Relaxed structures from a DFT study of SiHCl3 adsorbed on bare Ir(111)

They can include metastable forms and reference structures, such as a clean host or a free molecule. Learned potentials proposed many of the starting structures, and made any amorphous part.

A slab (Cl3HIr64Si), relaxed in r2SCAN+rVV10 with the first 32 atoms held:
69
Lattice="10.8437 0 0 -5.4218 9.3909 0 0 0 28" pbc="T T F"
Ir 0 1.565 5
Ir 2.711 1.565 5
Ir 5.422 1.565 5
Ir 8.133 1.565 5
Ir -1.355 3.913 5
Ir 1.355 3.913 5
Ir 4.066 3.913 5
Ir 6.777 3.913 5
Ir -2.711 6.261 5
Ir 0 6.261 5
Ir 2.711 6.261 5
Ir 5.422 6.261 5
Ir -4.066 8.608 5
Ir -1.355 8.608 5
Ir 1.355 8.608 5
Ir 4.066 8.608 5
Ir 1.355 0.783 7.213
Ir 4.066 0.783 7.213
Ir 6.777 0.783 7.213
Ir 9.488 0.783 7.213
Ir 0 3.13 7.213
Ir 2.711 3.13 7.213
Ir 5.422 3.13 7.213
Ir 8.133 3.13 7.213
Ir -1.355 5.478 7.213
Ir 1.355 5.478 7.213
Ir 4.066 5.478 7.213
Ir 6.777 5.478 7.213
Ir -2.711 7.826 7.213
Ir 0 7.826 7.213
Ir 2.711 7.826 7.213
Ir 5.422 7.826 7.213
Ir 0.01 0.007 9.387
Ir 2.713 0.005 9.38
Ir -1.342 2.348 9.385
Ir 4.064 2.349 9.389
Ir 6.78 2.346 9.387
Ir 1.365 2.358 9.406
Ir -2.696 4.694 9.389
Ir 0.015 4.69 9.426
Ir 2.702 4.684 9.404
Ir 5.416 4.689 9.391
Ir -4.059 7.043 9.381
Ir -1.341 7.035 9.407
Ir 1.355 7.03 9.409
Ir 4.064 7.034 9.385
Ir 0.006 9.387 9.384
Ir 2.715 9.388 9.381
Ir -1.365 8.638 11.548
Ir -0.028 1.543 11.556
Ir 2.74 1.534 11.594
Ir 5.437 1.563 11.563
Ir 8.132 1.563 11.558
Ir -1.396 3.901 11.562
Ir 4.107 3.923 11.559
Ir 6.78 3.914 11.558
Ir -2.736 6.263 11.555
Ir -0.01 6.296 11.618
Ir 2.746 6.28 11.557
Ir 5.428 6.266 11.558
Ir -4.068 8.602 11.557
Ir 1.369 8.631 11.552
Ir 4.07 8.608 11.559
Ir 1.346 3.929 11.784
H 2.035 2.663 12.77
Si 1.023 4.478 13.971
Cl -0.042 6.338 14.139
Cl -0.139 3.198 15.079
Cl 2.71 4.83 15.088

A slab (Cl3HIr64Si), relaxed in r2SCAN+rVV10 with the first 32 atoms held:
69
Lattice="10.8437 0 0 -5.4218 9.3909 0 0 0 28" pbc="T T F"
Ir 0 1.565 5
Ir 2.711 1.565 5
Ir 5.422 1.565 5
Ir 8.133 1.565 5
Ir -1.355 3.913 5
Ir 1.355 3.913 5
Ir 4.066 3.913 5
Ir 6.777 3.913 5
Ir -2.711 6.261 5
Ir 0 6.261 5
Ir 2.711 6.261 5
Ir 5.422 6.261 5
Ir -4.066 8.608 5
Ir -1.355 8.608 5
Ir 1.355 8.608 5
Ir 4.066 8.608 5
Ir 1.355 0.783 7.213
Ir 4.066 0.783 7.213
Ir 6.777 0.783 7.213
Ir 9.488 0.783 7.213
Ir 0 3.13 7.213
Ir 2.711 3.13 7.213
Ir 5.422 3.13 7.213
Ir 8.133 3.13 7.213
Ir -1.355 5.478 7.213
Ir 1.355 5.478 7.213
Ir 4.066 5.478 7.213
Ir 6.777 5.478 7.213
Ir -2.711 7.826 7.213
Ir 0 7.826 7.213
Ir 2.711 7.826 7.213
Ir 5.422 7.826 7.213
Ir 0.007 0 9.387
Ir 2.723 0.001 9.38
Ir 5.421 0.012 9.398
Ir 8.138 0.001 9.385
Ir -1.346 2.343 9.389
Ir 1.351 2.338 9.422
Ir 6.787 2.333 9.437
Ir 4.069 2.352 9.415
Ir -2.71 4.695 9.379
Ir 0.019 4.686 9.387
Ir 2.732 4.681 9.399
Ir 5.42 4.681 9.392
Ir -4.063 7.041 9.391
Ir -1.348 7.047 9.379
Ir 1.368 7.038 9.385
Ir 4.076 7.06 9.416
Ir -4.029 8.59 11.55
Ir -1.356 8.585 11.549
Ir 1.335 8.584 11.548
Ir 2.688 1.522 11.626
Ir 5.458 1.541 11.623
Ir 0.027 1.582 11.579
Ir 8.115 1.592 11.581
Ir 1.33 3.942 11.566
Ir 6.813 3.94 11.554
Ir -1.352 3.955 11.553
Ir -2.702 6.264 11.56
Ir 0.003 6.262 11.56
Ir 2.69 6.285 11.555
Ir 5.452 6.272 11.557
Ir 4.074 8.567 11.583
Ir 4.079 3.99 11.773
H 4.426 4.595 13.205
Cl 9.498 0.783 13.487
Si 3.495 2.542 13.488
Cl 5.259 1.611 14.257
Cl 2.48 3.101 15.17

A slab (Cl3HIr64Si), relaxed in rev-vdW-DF2 with the first 32 atoms held:
69
Lattice="10.9141 0 0 -5.4571 9.4519 0 0 0 28.182" pbc="T T F"
Ir 0 1.575 5.033
Ir 2.729 1.575 5.033
Ir 5.457 1.575 5.033
Ir 8.186 1.575 5.033
Ir -1.364 3.938 5.033
Ir 1.364 3.938 5.033
Ir 4.092 3.938 5.033
Ir 6.821 3.938 5.033
Ir -2.729 6.302 5.033
Ir 0 6.302 5.033
Ir 2.729 6.302 5.033
Ir 5.457 6.302 5.033
Ir -4.092 8.664 5.033
Ir -1.364 8.664 5.033
Ir 1.364 8.664 5.033
Ir 4.092 8.664 5.033
Ir 1.364 0.788 7.26
Ir 4.092 0.788 7.26
Ir 6.821 0.788 7.26
Ir 9.55 0.788 7.26
Ir 0 3.15 7.26
Ir 2.729 3.15 7.26
Ir 5.457 3.15 7.26
Ir 8.186 3.15 7.26
Ir -1.364 5.514 7.26
Ir 1.364 5.514 7.26
Ir 4.092 5.514 7.26
Ir 6.821 5.514 7.26
Ir -2.729 7.877 7.26
Ir 0 7.877 7.26
Ir 2.729 7.877 7.26
Ir 5.457 7.877 7.26
Ir 0.001 0.001 9.441
Ir 1.361 2.355 9.448
Ir -2.726 4.72 9.449
Ir -0.003 4.713 9.445
Ir 2.728 4.719 9.434
Ir -2.722 9.448 9.444
Ir 5.475 0.006 9.487
Ir 8.187 0.004 9.462
Ir 4.107 2.356 9.459
Ir 6.829 2.374 9.499
Ir 9.546 2.354 9.453
Ir 5.466 4.719 9.451
Ir -4.088 7.085 9.45
Ir -1.379 7.074 9.474
Ir 1.37 7.097 9.452
Ir 4.117 7.082 9.479
Ir 0.006 1.574 11.637
Ir 2.713 1.569 11.631
Ir -1.328 3.923 11.629
Ir 1.362 3.938 11.636
Ir 4.048 3.941 11.62
Ir 6.823 3.929 11.64
Ir 0.01 6.287 11.629
Ir 2.719 6.278 11.624
Ir -4.09 8.697 11.631
Ir -1.381 8.658 11.632
Ir 4.12 8.661 11.631
Ir 5.413 1.584 11.692
Ir 8.202 1.565 11.748
Ir -2.68 6.325 11.66
Ir 5.413 6.325 11.659
Ir 1.362 8.62 11.677
Cl 6.829 5.521 13.575
Si 7.596 1.222 13.918
Cl 5.551 1.877 14.262
Cl 1.772 8.593 14.331
H 8.289 1.695 15.15

A slab (Cl3HIr64Si), relaxed in vdW-DF2 with the first 32 atoms held:
69
Lattice="11.2731 0 0 -5.6365 9.7628 0 0 0 29.1088" pbc="T T F"
Ir 0 1.627 5.198
Ir 2.818 1.627 5.198
Ir 5.637 1.627 5.198
Ir 8.455 1.627 5.198
Ir -1.409 4.068 5.198
Ir 1.409 4.068 5.198
Ir 4.227 4.068 5.198
Ir 7.045 4.068 5.198
Ir -2.818 6.509 5.198
Ir 0 6.509 5.198
Ir 2.818 6.509 5.198
Ir 5.637 6.509 5.198
Ir -4.227 8.949 5.198
Ir -1.409 8.949 5.198
Ir 1.409 8.949 5.198
Ir 4.227 8.949 5.198
Ir 1.409 0.814 7.499
Ir 4.227 0.814 7.499
Ir 7.045 0.814 7.499
Ir 9.864 0.814 7.499
Ir 0 3.254 7.499
Ir 2.818 3.254 7.499
Ir 5.637 3.254 7.499
Ir 8.455 3.254 7.499
Ir -1.409 5.695 7.499
Ir 1.409 5.695 7.499
Ir 4.227 5.695 7.499
Ir 7.045 5.695 7.499
Ir -2.818 8.136 7.499
Ir 0 8.136 7.499
Ir 2.818 8.136 7.499
Ir 5.637 8.136 7.499
Ir 2.816 4.875 9.744
Ir 1.415 7.331 9.744
Ir 2.82 0 9.751
Ir 5.646 0.013 9.764
Ir 8.454 0.015 9.759
Ir 11.268 0.004 9.75
Ir 1.403 2.435 9.758
Ir 4.245 2.433 9.778
Ir 9.854 2.431 9.763
Ir 7.057 2.462 9.818
Ir -0.004 4.869 9.752
Ir 5.642 4.874 9.76
Ir 8.456 4.873 9.755
Ir -1.436 7.301 9.788
Ir 4.256 7.314 9.798
Ir 7.046 7.319 9.76
Ir 0.003 1.625 12.02
Ir 2.802 1.622 12.016
Ir -1.367 4.053 12.006
Ir 1.408 4.071 12.018
Ir 4.178 4.066 12.007
Ir 7.042 4.05 12.017
Ir -2.755 6.54 12.042
Ir 0.023 6.507 12.015
Ir 2.795 6.502 12.014
Ir 5.573 6.543 12.039
Ir -1.416 8.948 12.006
Ir 1.405 8.916 11.998
Ir -4.225 8.989 12.011
Ir 4.229 8.953 12.017
Ir 5.608 1.615 12.071
Ir 8.475 1.608 12.196
Cl 7.063 5.693 14.075
Si 8.134 1.619 14.516
Cl 5.933 1.608 14.813
H 8.522 2.778 15.347
Cl 3.161 9.704 15.602

A slab (Cl3HIr64Si), relaxed in rev-vdW-DF2 with the first 32 atoms held:
69
Lattice="10.9141 0 0 -5.4571 9.4519 0 0 0 28.182" pbc="T T F"
Ir 0 1.575 5.033
Ir 2.729 1.575 5.033
Ir 5.457 1.575 5.033
Ir 8.186 1.575 5.033
Ir -1.364 3.938 5.033
Ir 1.364 3.938 5.033
Ir 4.092 3.938 5.033
Ir 6.821 3.938 5.033
Ir -2.729 6.302 5.033
Ir 0 6.302 5.033
Ir 2.729 6.302 5.033
Ir 5.457 6.302 5.033
Ir -4.092 8.664 5.033
Ir -1.364 8.664 5.033
Ir 1.364 8.664 5.033
Ir 4.092 8.664 5.033
Ir 1.364 0.788 7.26
Ir 4.092 0.788 7.26
Ir 6.821 0.788 7.26
Ir 9.55 0.788 7.26
Ir 0 3.15 7.26
Ir 2.729 3.15 7.26
Ir 5.457 3.15 7.26
Ir 8.186 3.15 7.26
Ir -1.364 5.514 7.26
Ir 1.364 5.514 7.26
Ir 4.092 5.514 7.26
Ir 6.821 5.514 7.26
Ir -2.729 7.877 7.26
Ir 0 7.877 7.26
Ir 2.729 7.877 7.26
Ir 5.457 7.877 7.26
Ir 0.005 0.001 9.45
Ir 2.74 0.002 9.442
Ir 8.191 0.001 9.448
Ir -2.727 4.726 9.44
Ir 0.018 4.718 9.447
Ir -1.357 7.092 9.44
Ir 1.376 7.084 9.446
Ir 5.456 0.013 9.459
Ir 6.831 2.349 9.496
Ir -1.356 2.358 9.451
Ir 1.359 2.353 9.482
Ir 4.096 2.37 9.475
Ir 2.749 4.712 9.46
Ir 5.455 4.712 9.453
Ir -4.09 7.086 9.452
Ir 4.102 7.106 9.477
Ir -1.36 3.98 11.628
Ir 1.339 3.969 11.642
Ir 6.857 3.964 11.63
Ir -2.719 6.305 11.636
Ir 0.002 6.303 11.636
Ir 2.704 6.326 11.631
Ir 5.489 6.314 11.636
Ir -4.057 8.646 11.625
Ir -1.365 8.643 11.626
Ir 1.344 8.64 11.624
Ir 2.706 1.533 11.7
Ir 0.028 1.595 11.652
Ir 5.492 1.55 11.694
Ir 8.166 1.603 11.654
Ir 4.1 8.621 11.657
Ir 4.104 4.014 11.839
H 4.517 4.71 13.232
Cl 9.561 0.788 13.573
Si 3.505 2.577 13.578
Cl 5.282 1.635 14.351
Cl 2.49 3.145 15.275

A slab (Cl3HIr64Si), relaxed in vdW-DF2 with the first 32 atoms held:
69
Lattice="11.2731 0 0 -5.6365 9.7628 0 0 0 29.1088" pbc="T T F"
Ir 0 1.627 5.198
Ir 2.818 1.627 5.198
Ir 5.637 1.627 5.198
Ir 8.455 1.627 5.198
Ir -1.409 4.068 5.198
Ir 1.409 4.068 5.198
Ir 4.227 4.068 5.198
Ir 7.045 4.068 5.198
Ir -2.818 6.509 5.198
Ir 0 6.509 5.198
Ir 2.818 6.509 5.198
Ir 5.637 6.509 5.198
Ir -4.227 8.949 5.198
Ir -1.409 8.949 5.198
Ir 1.409 8.949 5.198
Ir 4.227 8.949 5.198
Ir 1.409 0.814 7.499
Ir 4.227 0.814 7.499
Ir 7.045 0.814 7.499
Ir 9.864 0.814 7.499
Ir 0 3.254 7.499
Ir 2.818 3.254 7.499
Ir 5.637 3.254 7.499
Ir 8.455 3.254 7.499
Ir -1.409 5.695 7.499
Ir 1.409 5.695 7.499
Ir 4.227 5.695 7.499
Ir 7.045 5.695 7.499
Ir -2.818 8.136 7.499
Ir 0 8.136 7.499
Ir 2.818 8.136 7.499
Ir 5.637 8.136 7.499
Ir 5.63 0.012 9.75
Ir 8.448 4.887 9.747
Ir -1.408 7.331 9.747
Ir 0.005 0.006 9.756
Ir 2.826 0.011 9.75
Ir 8.46 0.002 9.754
Ir -1.399 2.44 9.758
Ir 1.404 2.427 9.804
Ir 7.062 2.43 9.796
Ir 4.223 2.458 9.779
Ir 0.015 4.876 9.751
Ir 2.839 4.864 9.768
Ir 5.623 4.867 9.761
Ir 1.419 7.317 9.75
Ir 4.233 7.348 9.793
Ir 7.044 7.322 9.759
Ir 5.671 1.603 12.02
Ir 0.034 1.652 12.032
Ir 8.407 1.669 12.034
Ir -1.416 4.119 12.005
Ir 1.363 4.118 12.015
Ir 7.065 4.091 12.014
Ir -2.815 6.516 12.015
Ir -0.003 6.519 12.014
Ir 2.792 6.533 12.013
Ir 5.662 6.514 12.012
Ir -4.182 8.937 12.006
Ir -1.409 8.944 12.009
Ir 1.374 8.932 12.003
Ir 4.234 8.894 12.037
Ir 2.825 1.593 12.122
Ir 4.239 4.13 12.349
H 4.615 4.778 13.772
Cl 9.902 0.807 14.068
Si 3.433 2.697 14.107
Cl 4.856 1.874 15.424
Cl 1.977 3.489 15.407
